Relaxed surfaces of Ba4Sb6O19 (I23)

Miller indices refer to the conventional cell with roughly a = 9.6 Å. A slab's termination, or an adsorbate's site, needn't be the most stable one. Unless it was free, the lattice is the bulk crystal's, which may come from another functional.

A (110) slab with Ba2Sb6O13 beyond the crystal's formula (Ba14O70Sb24), relaxed in r2SCAN:
108
Lattice="9.5576 0 0 0 13.5164 0 0 0 29.3164" pbc="T T F"
Ba 1.606 4.335 8.13
O 0.097 2.505 8.211
O 4.752 8.174 8.492
Sb 9.419 12.389 9.02
Sb 4.729 5.986 9.079
O 6.271 4.785 9.699
O 1.456 11.478 9.736
O 3.188 5.001 10.039
Sb 9.511 2.333 10.089
O 2.029 2.481 10.089
O 7.974 11.743 10.122
Sb 4.794 9.002 10.221
O 6.794 9.15 10.216
O 0.257 0.377 10.26
O 7.555 2.172 10.251
O 4.717 2.49 10.288
O 0.045 4.39 10.314
Ba 3.227 13.498 10.271
Ba 7.919 6.802 10.386
O 2.789 8.887 10.368
O 9.497 9.223 10.361
O 4.748 11.011 10.361
O 5.104 7.026 10.721
Sb 6.293 3.376 11.124
Sb 1.519 10.089 11.208
Sb 3.264 3.413 11.308
Sb 8.015 10.169 11.333
O 0.01 2.452 12.104
O 7.572 4.547 12.138
O 4.807 4.301 12.175
O 0.165 6.402 12.215
O 0.024 11.058 12.211
O 2.759 11.333 12.179
O 4.927 13.133 12.194
Sb 0.014 4.435 12.335
O 4.769 9.196 12.259
Sb 4.77 11.165 12.368
O 3.274 1.8 12.533
O 2 4.296 12.531
Ba 8.117 0.023 12.593
O 8.05 8.586 12.608
O 6.768 11.075 12.554
O 6.265 2.073 12.723
Ba 3.312 6.779 12.656
O 1.494 8.855 12.825
Sb 4.798 1.085 13.577
Sb 0.01 7.861 13.614
O 9.362 4.253 14.281
O 4.576 11.029 14.334
Ba 6.233 4.69 14.596
Ba 1.468 11.454 14.624
O 0.013 0 14.658
O 3.489 0 14.658
O 6.108 0 14.658
Ba 1.468 2.062 14.692
O 1.316 6.758 14.658
O 4.81 6.758 14.658
O 8.259 6.758 14.658
Ba 6.233 8.827 14.721
O 4.576 2.488 14.982
O 9.362 9.263 15.036
Sb 0.01 5.655 15.703
Sb 4.798 12.432 15.739
O 1.494 4.662 16.492
O 6.265 11.443 16.593
O 8.05 4.93 16.709
Ba 3.312 6.737 16.66
Ba 8.117 13.493 16.724
O 6.768 2.441 16.763
O 2 9.22 16.786
O 3.274 11.716 16.783
Sb 4.77 2.351 16.949
Sb 0.014 9.081 16.981
O 4.927 0.384 17.122
O 2.759 2.184 17.138
O 0.024 2.459 17.106
O 4.769 4.321 17.058
O 0.165 7.115 17.101
O 4.807 9.216 17.141
O 7.572 8.969 17.179
O 0.01 11.064 17.213
Sb 8.015 3.348 17.983
Sb 3.264 10.103 18.008
Sb 1.519 3.428 18.108
Sb 6.293 10.14 18.193
O 5.104 6.491 18.596
O 2.789 4.63 18.949
Ba 7.919 6.714 18.931
Ba 3.227 0.019 19.045
O 4.748 2.505 18.956
O 9.497 4.293 18.955
O 0.045 9.126 19.003
O 4.717 11.026 19.028
O 6.794 4.367 19.101
Sb 4.794 4.514 19.095
O 7.555 11.344 19.065
O 0.257 13.14 19.056
O 7.974 1.774 19.194
O 2.029 11.036 19.227
Sb 9.511 11.184 19.228
O 3.188 8.515 19.277
O 1.456 2.039 19.58
O 6.271 8.731 19.617
Sb 4.729 7.531 20.238
Sb 9.419 1.128 20.297
O 4.752 5.342 20.824
O 0.097 11.011 21.105
Ba 1.606 9.181 21.187

A (110) slab with Ba2Sb2O5 beyond the crystal's formula (Ba10O43Sb14), relaxed in r2SCAN:
67
Lattice="8.2771 0 0 -2.759 7.8037 0 0 0 31.4739" pbc="T T F"
Sb 7.457 0.678 7.979
O -0.955 5.97 8.775
O 0.855 0.979 8.894
O 4.656 6.77 8.903
Ba 1.669 6.17 9.027
Ba 5.189 4.041 9.104
O 2.807 4.114 9.176
O 6.192 1.461 9.277
Sb -1.836 7.077 10.031
O 2.552 0.03 10.853
Ba 1.908 2.707 10.984
O -0.844 3.062 11.19
O 6.031 5.535 11.231
O 8.069 0.35 11.349
Sb 6.39 1.349 11.275
O 2.531 7.476 11.334
O 4.765 2.512 11.436
O 0.727 5.334 11.445
Sb -0.894 4.617 12.396
Sb 0.88 7.115 12.368
O 3.403 1.013 13.314
O 6.266 1.4 13.271
O 3.15 3.844 13.253
O -0.733 6.394 13.327
Sb 4.637 2.581 13.45
O 5.925 4.105 13.612
O 0.399 3.741 13.651
Ba 4.702 6.632 13.671
O 1.959 6.343 13.869
Sb 1.891 4.535 14.653
O 4.689 2.332 15.4
O 0.008 0.012 15.737
Ba 2.518 0.012 15.745
Ba -0.828 2.378 15.728
O 2.013 2.847 15.737
O 3.523 4.983 15.737
O 0.635 5.198 16.074
Sb 3.645 3.294 16.821
O 5.327 3.961 17.605
O 3.394 1.623 17.823
Ba 4.685 6.643 17.803
O 1.896 6.954 17.862
Sb 0.888 5.232 18.023
O 6.272 1.44 18.147
O -0.18 3.546 18.16
O 2.574 4.251 18.221
O -0.769 6.374 18.203
Sb 4.651 0.696 19.077
Sb 6.414 3.201 19.106
O 4.786 2.463 20.029
O 0.78 5.33 20.038
O 6.205 4.878 20.14
O -2.36 7.724 20.125
Sb -0.858 6.475 20.198
O 3.208 7.531 20.243
O 3.169 0.225 20.284
Ba 1.916 2.702 20.49
O -0.822 2.417 20.62
Sb 7.284 0.628 21.443
O -0.687 6.325 22.197
O 2.943 4.018 22.298
Ba 5.261 3.631 22.446
Ba 2.08 6.24 22.37
O 0.638 1.132 22.58
O 4.831 6.647 22.571
O 5.946 1.09 22.699
Sb -1.847 7.257 23.495

A (110) slab with Ba2Sb6O14 beyond the crystal's formula (Ba6O33Sb12, net moment 2 μB), relaxed in r2SCAN:
51
Lattice="8.2771 0 0 -2.759 7.8037 0 0 0 27.159" pbc="T T F"
Sb -1.904 7.035 7.93
O 2.509 0.024 8.642
Sb 6.316 1.41 9.028
O 6.06 5.494 9.046
O -0.15 0.44 9.126
O -0.77 3.053 9.076
Ba 1.87 2.655 9.185
O 2.591 7.43 9.197
O 4.677 2.578 9.295
O 0.717 5.285 9.261
Sb 0.911 7.073 10.112
Sb -0.897 4.613 10.243
O 6.279 1.426 11.043
O 3.397 0.999 11.09
O 3.146 3.836 11.137
O -0.723 6.408 11.124
Sb 4.658 2.573 11.287
O 0.419 3.725 11.5
O 5.924 4.119 11.475
Ba 4.677 6.666 11.497
O 1.942 6.341 11.705
Sb 1.884 4.557 12.519
O 4.694 2.299 13.233
Ba 2.535 0.011 13.539
O 0.014 0.019 13.58
Ba -0.834 2.393 13.62
O 2.02 2.856 13.58
O 3.534 4.997 13.58
O 0.603 5.192 13.926
Sb 3.668 3.295 14.64
O 5.331 3.945 15.454
O 3.373 1.637 15.659
Ba 4.725 6.631 15.662
O 1.909 6.959 15.684
Sb 0.873 5.25 15.872
O 6.282 1.454 16.035
O 2.568 4.245 16.022
O -0.19 3.535 16.069
O -0.749 6.395 16.116
Sb 4.649 0.692 16.916
Sb 6.365 3.217 17.047
O 4.744 2.438 17.898
O 0.872 5.269 17.864
O 0.465 0.005 18.033
Ba 1.88 2.648 17.974
O 6.142 4.919 17.962
O 3.135 0.292 18.083
Sb -0.776 6.425 18.131
O 3.159 7.545 18.113
O -0.814 2.373 18.517
Sb 7.267 0.55 19.229

A (110) slab with Ba8Sb4O16 beyond the crystal's formula (Ba24O92Sb28), relaxed in r2SCAN:
144
Lattice="9.5576 0 0 0 13.5164 0 0 0 33.4868" pbc="T T F"
O 0.809 7.54 7.521
Ba 2.542 5.477 8.407
O 7.858 9.077 8.369
O 2.895 2.684 8.464
Sb 4.362 1.456 8.797
Ba 7.665 11.76 8.802
Sb 9.287 7.958 8.977
O 9.299 4.286 9.739
O 4.559 11.024 9.667
O 4.481 6.405 9.782
O 9.43 13.069 9.848
Ba 5.737 8.656 9.929
O 6.187 13.406 9.941
O 3.409 0.14 9.979
Ba 0.981 1.945 10.004
Ba 6.373 4.719 10.127
O 1.166 6.796 10.056
O 8.109 6.808 10.066
Ba 1.775 11.423 10.091
O 4.916 2.57 10.348
O 0.137 9.349 10.325
Sb 4.838 12.454 10.931
Sb 9.513 5.637 11.078
O 6.371 11.425 11.8
O 1.536 4.703 11.872
Ba 8.047 13.487 12.145
O 6.871 2.445 12.243
O 8.042 4.989 12.245
Ba 3.255 6.708 12.155
O 2.109 9.199 12.2
O 3.367 11.749 12.151
O 2.842 2.233 12.326
Sb 4.853 2.302 12.281
O 7.648 8.98 12.299
Sb 0.093 9.066 12.288
O 5.029 0.363 12.406
O 4.854 9.19 12.43
O 0.13 11.071 12.445
O 0.049 2.454 12.474
O 4.889 4.316 12.467
O 0.209 7.121 12.482
Sb 6.411 10.131 13.307
Sb 1.611 3.374 13.353
Sb 8.101 3.382 13.442
Sb 3.36 10.158 13.375
O 4.82 2.443 14.289
O 0.095 4.276 14.337
O 2.863 4.571 14.301
O 5.032 6.393 14.265
O 0.063 9.215 14.288
O 4.902 11.04 14.29
O 7.66 11.327 14.273
O 0.268 13.166 14.262
Sb 0.104 11.217 14.447
Sb 4.862 4.444 14.471
O 3.37 8.589 14.641
O 2.1 11.06 14.589
O 8.138 1.815 14.684
O 6.849 4.278 14.663
Ba 8.202 6.748 14.705
Ba 3.446 13.502 14.673
O 1.616 2.065 14.876
O 6.388 8.823 14.85
Sb 0.111 1.075 15.668
Sb 4.879 7.836 15.652
O 4.676 4.269 16.422
O 9.484 11.037 16.396
O 1.422 0 16.743
O 4.891 0 16.743
O 8.36 0 16.743
O 0.117 6.758 16.743
O 3.574 6.758 16.743
O 6.184 6.758 16.743
Ba 1.557 8.813 16.735
Ba 6.331 11.46 16.712
Ba 6.331 2.056 16.774
Ba 1.557 4.704 16.751
O 9.484 2.479 17.09
O 4.676 9.248 17.065
Sb 4.879 5.681 17.835
Sb 0.111 12.442 17.819
O 6.388 4.694 18.637
O 1.616 11.451 18.61
Ba 3.446 0.014 18.814
O 3.37 4.928 18.846
Ba 8.202 6.769 18.782
O 6.849 9.239 18.824
O 8.138 11.701 18.802
O 2.1 2.457 18.898
Sb 0.104 2.3 19.04
Sb 4.862 9.073 19.016
O 0.268 0.351 19.225
O 7.66 2.19 19.213
O 4.902 2.477 19.197
O 0.063 4.302 19.199
O 5.032 7.124 19.222
O 2.863 8.946 19.186
O 0.095 9.24 19.15
O 4.82 11.073 19.198
Sb 8.101 10.135 20.045
Sb 3.36 3.358 20.111
Sb 1.611 10.143 20.134
Sb 6.411 3.385 20.18
O 0.13 2.445 21.041
O 0.209 6.396 21.005
O 4.889 9.2 21.019
O 0.049 11.063 21.012
O 4.854 4.326 21.057
O 5.029 13.153 21.08
Sb 0.093 4.451 21.199
O 7.648 4.537 21.187
O 8.042 8.527 21.242
O 6.871 11.072 21.243
Sb 4.853 11.214 21.206
O 2.842 11.284 21.161
Ba 8.047 0.029 21.342
O 3.367 1.768 21.336
O 2.109 4.318 21.287
Ba 3.255 6.808 21.332
O 1.536 8.813 21.615
O 6.371 2.092 21.687
Sb 9.513 7.88 22.409
Sb 4.838 1.062 22.556
O 4.916 10.947 23.139
O 0.137 4.168 23.162
Ba 1.775 2.093 23.396
O 1.166 6.72 23.431
O 8.109 6.708 23.421
Ba 6.373 8.798 23.359
O 6.187 0.11 23.546
Ba 0.981 11.572 23.482
O 3.409 13.377 23.508
O 9.43 0.448 23.638
Ba 5.737 4.86 23.558
O 4.481 7.112 23.705
O 9.299 9.23 23.748
O 4.559 2.493 23.819
Sb 9.287 5.558 24.51
Ba 7.665 1.757 24.684
Sb 4.362 12.06 24.689
O 2.895 10.832 25.023
O 7.858 4.439 25.118
Ba 2.542 8.04 25.08
O 0.809 5.977 25.966

A (110) slab with Ba4O2 beyond the crystal's formula (Ba20O78Sb24), relaxed in r2SCAN:
122
Lattice="9.5576 0 0 0 13.5164 0 0 0 30.0173" pbc="T T F"
O 9.381 10.961 7.988
Ba 6.554 1.747 8.27
Ba 1.313 4.692 8.332
Ba 1.504 9.07 8.331
Ba 6.186 11.392 8.301
O 8.077 13.354 8.309
O 4.964 13.456 8.404
O 0.41 6.857 8.481
O 9.342 2.669 8.559
O 4.523 9.151 8.635
Sb 9.312 12.319 9.304
Sb 4.777 5.752 9.387
O 6.304 4.692 10.006
O 1.441 11.493 10.124
O 3.246 4.914 10.259
Ba 8.275 6.839 10.318
Ba 3.362 13.511 10.284
Sb 0.005 2.331 10.404
O 2.031 2.477 10.369
O 0.311 0.363 10.462
Sb 4.738 9.118 10.51
O 6.765 9.194 10.49
O 7.915 11.718 10.53
O 4.788 2.497 10.632
O 7.554 2.164 10.689
O 0.023 4.379 10.692
O 4.977 7.131 10.739
O 2.719 8.986 10.737
O 4.776 11.12 10.743
O 9.518 9.262 10.756
Sb 3.251 3.375 11.602
Sb 6.311 3.381 11.586
Sb 7.977 10.138 11.719
Sb 1.486 10.199 11.668
O 0.035 2.445 12.438
O 4.781 4.344 12.471
O 7.56 4.562 12.531
O 0.178 6.422 12.548
O 4.742 9.221 12.535
O 4.947 13.169 12.539
O 9.52 11.076 12.631
O 2.756 11.362 12.611
Sb 0.012 4.451 12.669
Sb 4.755 11.218 12.739
O 2.018 4.334 12.792
Ba 8.121 0.024 12.919
O 3.285 1.841 12.88
O 6.741 11.05 12.943
Ba 3.311 6.802 12.969
O 8.032 8.584 12.968
O 6.263 2.107 13.144
O 1.487 8.88 13.203
Sb 4.776 1.078 13.924
Sb 0.003 7.85 13.956
O 9.38 4.269 14.615
O 4.561 11.025 14.691
O 3.466 0 15.009
O 6.087 0 15.009
O 9.538 0 15.009
Ba 1.441 2.044 14.97
Ba 6.22 4.699 14.974
O 1.319 6.758 15.009
O 4.764 6.758 15.009
O 8.252 6.758 15.009
Ba 6.22 8.818 15.043
Ba 1.441 11.472 15.047
O 4.561 2.491 15.326
O 9.38 9.248 15.402
Sb 0.003 5.666 16.061
Sb 4.776 12.439 16.094
O 1.487 4.636 16.815
O 6.263 11.409 16.874
O 8.032 4.933 17.05
Ba 3.311 6.714 17.048
O 6.741 2.466 17.074
O 3.285 11.676 17.137
Ba 8.121 13.492 17.098
O 2.018 9.182 17.225
Sb 4.755 2.299 17.278
Sb 0.012 9.065 17.348
O 2.756 2.154 17.407
O 9.52 2.441 17.386
O 4.947 0.347 17.478
O 4.742 4.295 17.482
O 0.178 7.095 17.47
O 7.56 8.954 17.487
O 4.781 9.172 17.547
O 0.035 11.071 17.579
Sb 1.486 3.317 18.35
Sb 7.977 3.379 18.299
Sb 3.251 10.141 18.416
Sb 6.311 10.135 18.431
O 4.776 2.397 19.274
O 9.518 4.254 19.261
O 2.719 4.53 19.281
O 4.977 6.385 19.278
O 0.023 9.138 19.325
O 7.554 11.352 19.329
O 4.788 11.02 19.386
O 7.915 1.798 19.488
O 6.765 4.322 19.527
Sb 4.738 4.399 19.507
O 2.031 11.04 19.649
Sb 0.005 11.186 19.613
O 0.311 13.153 19.555
Ba 3.362 0.005 19.733
Ba 8.275 6.677 19.699
O 3.246 8.603 19.758
O 1.441 2.024 19.893
O 6.304 8.824 20.011
Sb 4.777 7.765 20.63
Sb 9.312 1.197 20.713
O 4.523 4.366 21.382
O 0.41 6.659 21.536
O 9.342 10.847 21.458
O 4.964 0.06 21.613
O 8.077 0.162 21.709
Ba 6.186 2.125 21.717
Ba 1.504 4.446 21.686
Ba 1.313 8.824 21.686
Ba 6.554 11.77 21.748
O 9.381 2.556 22.029

A (110) slab with Ba4Sb2O9 beyond the crystal's formula (Ba8O28Sb8), relaxed in r2SCAN:
44
Lattice="8.2771 0 0 -2.759 7.8037 0 0 0 26.7286" pbc="T T F"
O 2.64 5.245 7.539
O -0.052 3.977 8.275
Ba 5.192 5.485 8.312
Sb 1.651 4.496 8.934
O 4.736 2.452 9.672
O -2.614 7.503 9.732
Ba 7.32 2.128 9.909
Ba 2.615 0.203 10.047
O 1.965 2.851 9.988
O 3.455 5.005 10.054
O 0.76 5.552 10.335
Sb 3.714 3.326 11.033
O 5.358 4.071 11.905
O 3.394 1.705 12.143
Ba 4.713 6.646 12.095
O 2.002 7.067 12.171
O -0.146 3.673 12.321
Sb 0.962 5.348 12.28
O 6.334 1.537 12.42
O -0.683 6.509 12.447
O 2.604 4.301 12.467
Sb 4.715 0.816 13.364
Sb 6.488 3.323 13.364
O 4.856 2.582 14.308
O 0.846 5.427 14.281
O -2.331 7.79 14.262
O 6.271 4.988 14.408
Sb -0.797 6.592 14.448
O 3.237 0.342 14.558
Ba 1.936 2.757 14.633
O 3.235 7.67 14.585
O -0.707 2.507 14.823
Sb 7.416 0.709 15.696
O -0.536 6.469 16.394
O 0.808 1.023 16.674
Ba 2.079 6.435 16.681
O 4.792 6.705 16.74
Ba 5.084 3.709 16.82
O 2.427 3.938 16.997
O 6.251 1.381 17.057
Sb -1.83 6.957 17.795
Ba 0.681 2.822 18.417
O -1.751 5.178 18.453
O 1.306 0.336 19.189

A (110) slab with Ba8Sb4O20 beyond the crystal's formula (Ba16O58Sb16), relaxed in r2SCAN:
90
Lattice="9.5576 0 0 0 13.5164 0 0 0 27.465" pbc="T T F"
O 1.033 0.89 7.909
O 5.755 7.62 7.885
O 7.978 2.327 8.639
Ba 7.435 5.69 8.573
O 3.24 9.173 8.676
Ba 2.709 12.449 8.674
O 0.301 6.497 8.978
Sb 9.395 1.247 9.296
Sb 4.611 8.02 9.305
O 4.65 4.291 10.043
O 9.494 11.064 10.042
O 4.62 13.234 10.104
Ba 1.161 8.771 10.223
Ba 5.958 2.012 10.282
Ba 1.742 4.692 10.306
O 9.288 6.435 10.35
O 8.237 0.046 10.359
O 1.298 0.061 10.414
O 3.451 6.822 10.369
O 6.07 6.801 10.388
Ba 6.456 11.505 10.415
O 0.195 2.589 10.692
O 5.001 9.337 10.712
Sb 4.848 5.644 11.385
Sb 0.077 12.405 11.4
O 6.397 4.716 12.256
O 1.638 11.488 12.267
O 2.151 2.442 12.53
O 3.344 4.981 12.511
O 6.93 9.207 12.549
O 8.129 11.733 12.517
Ba 3.368 13.5 12.469
Sb 0.145 2.309 12.638
Ba 8.057 6.742 12.606
O 7.693 2.242 12.69
O 2.917 8.982 12.707
Sb 4.927 9.069 12.654
O 0.237 0.363 12.828
O 4.911 2.465 12.79
O 0.144 4.316 12.814
O 5.038 7.117 12.822
O 0.13 9.231 12.793
O 4.92 11.078 12.82
Sb 3.389 3.375 13.725
Sb 6.454 3.376 13.735
Sb 1.675 10.14 13.73
Sb 8.168 10.142 13.74
O 0.141 2.439 14.645
O 0.26 6.399 14.643
O 5.016 13.154 14.637
O 4.908 4.286 14.672
O 4.923 9.2 14.651
O 0.132 11.052 14.675
Sb 0.148 4.448 14.811
O 7.695 4.534 14.758
Sb 4.923 11.208 14.826
O 2.914 11.274 14.775
O 3.35 1.783 14.948
O 2.151 4.309 14.916
Ba 3.279 6.775 14.859
O 6.93 11.075 14.935
Ba 8.147 0.017 14.996
O 8.123 8.536 14.954
O 6.417 2.029 15.197
O 1.618 8.8 15.208
Sb 4.856 1.111 16.065
Sb 0.07 7.873 16.08
O 0.223 4.179 16.753
O 4.974 10.927 16.773
Ba 1.677 2.012 17.05
O 1.291 6.716 17.077
O 8.23 6.694 17.096
O 4.509 7.082 17.115
O 3.458 13.471 17.106
O 6.077 13.455 17.051
Ba 5.94 4.746 17.242
Ba 6.521 8.824 17.159
Ba 1.179 11.504 17.183
O 9.399 0.282 17.361
O 4.715 2.452 17.423
O 9.429 9.226 17.421
Sb 9.389 5.497 18.16
Sb 4.616 12.269 18.169
O 5.079 7.02 18.487
Ba 7.488 1.068 18.79
O 8.019 4.343 18.789
O 3.2 11.19 18.825
Ba 2.656 7.827 18.892
O 0.977 5.897 19.58
O 5.812 12.626 19.556

A (110) slab with Ba4Sb6O15 beyond the crystal's formula (Ba8O34Sb12), relaxed in r2SCAN:
54
Lattice="8.2771 0 0 -2.759 7.8037 0 0 0 29.3164" pbc="T T F"
Sb 4.764 0.927 7.942
O 3.179 0.035 8.825
O 0.381 0.127 8.751
O 4.349 2.559 8.786
Sb -1.041 6.543 8.85
Ba 1.804 2.699 9.302
O 3.115 7.792 9.273
O -0.849 2.534 9.577
Sb 7.422 0.758 10.213
O -0.85 6.199 10.789
Ba 5.319 3.783 11.005
O 2.695 3.971 11.184
O 4.799 6.761 11.17
O 0.839 1.047 11.315
Ba 1.962 6.379 11.349
O 6.136 1.249 11.698
Sb -1.873 7.122 12.312
O -0.15 7.744 13.061
O 6.2 5.416 13.247
Ba 1.947 2.709 13.292
O -0.779 2.981 13.528
Sb 6.417 1.304 13.618
O 8.086 0.258 13.741
O 4.77 2.475 13.711
O 0.777 5.261 13.781
O 2.581 7.4 13.77
Sb -0.901 4.579 14.658
Sb 0.858 7.067 14.658
O 3.357 0.998 15.546
O -0.817 6.388 15.535
O 6.261 1.42 15.605
O 3.065 3.808 15.576
Sb 4.609 2.583 15.698
O 5.829 4.161 15.789
Ba 4.664 6.641 16.024
O 0.281 3.749 16.069
O 1.833 6.342 16.255
Sb 1.821 4.51 17.005
O 4.65 2.3 17.619
Ba 2.601 0.075 17.967
O 3.466 5.042 18.001
O 2.016 2.876 18.146
O -2.673 7.766 18.132
Ba 7.311 2.374 18.312
O 0.609 5.167 18.527
Sb 3.759 3.348 19.103
O 5.431 3.946 19.74
O 3.549 1.632 20.044
Ba 4.702 6.503 20.015
O 6.481 1.052 20.53
Sb 0.998 5.102 20.466
O 1.733 6.911 20.491
O 2.752 4.303 20.566
Sb 4.804 0.899 21.374
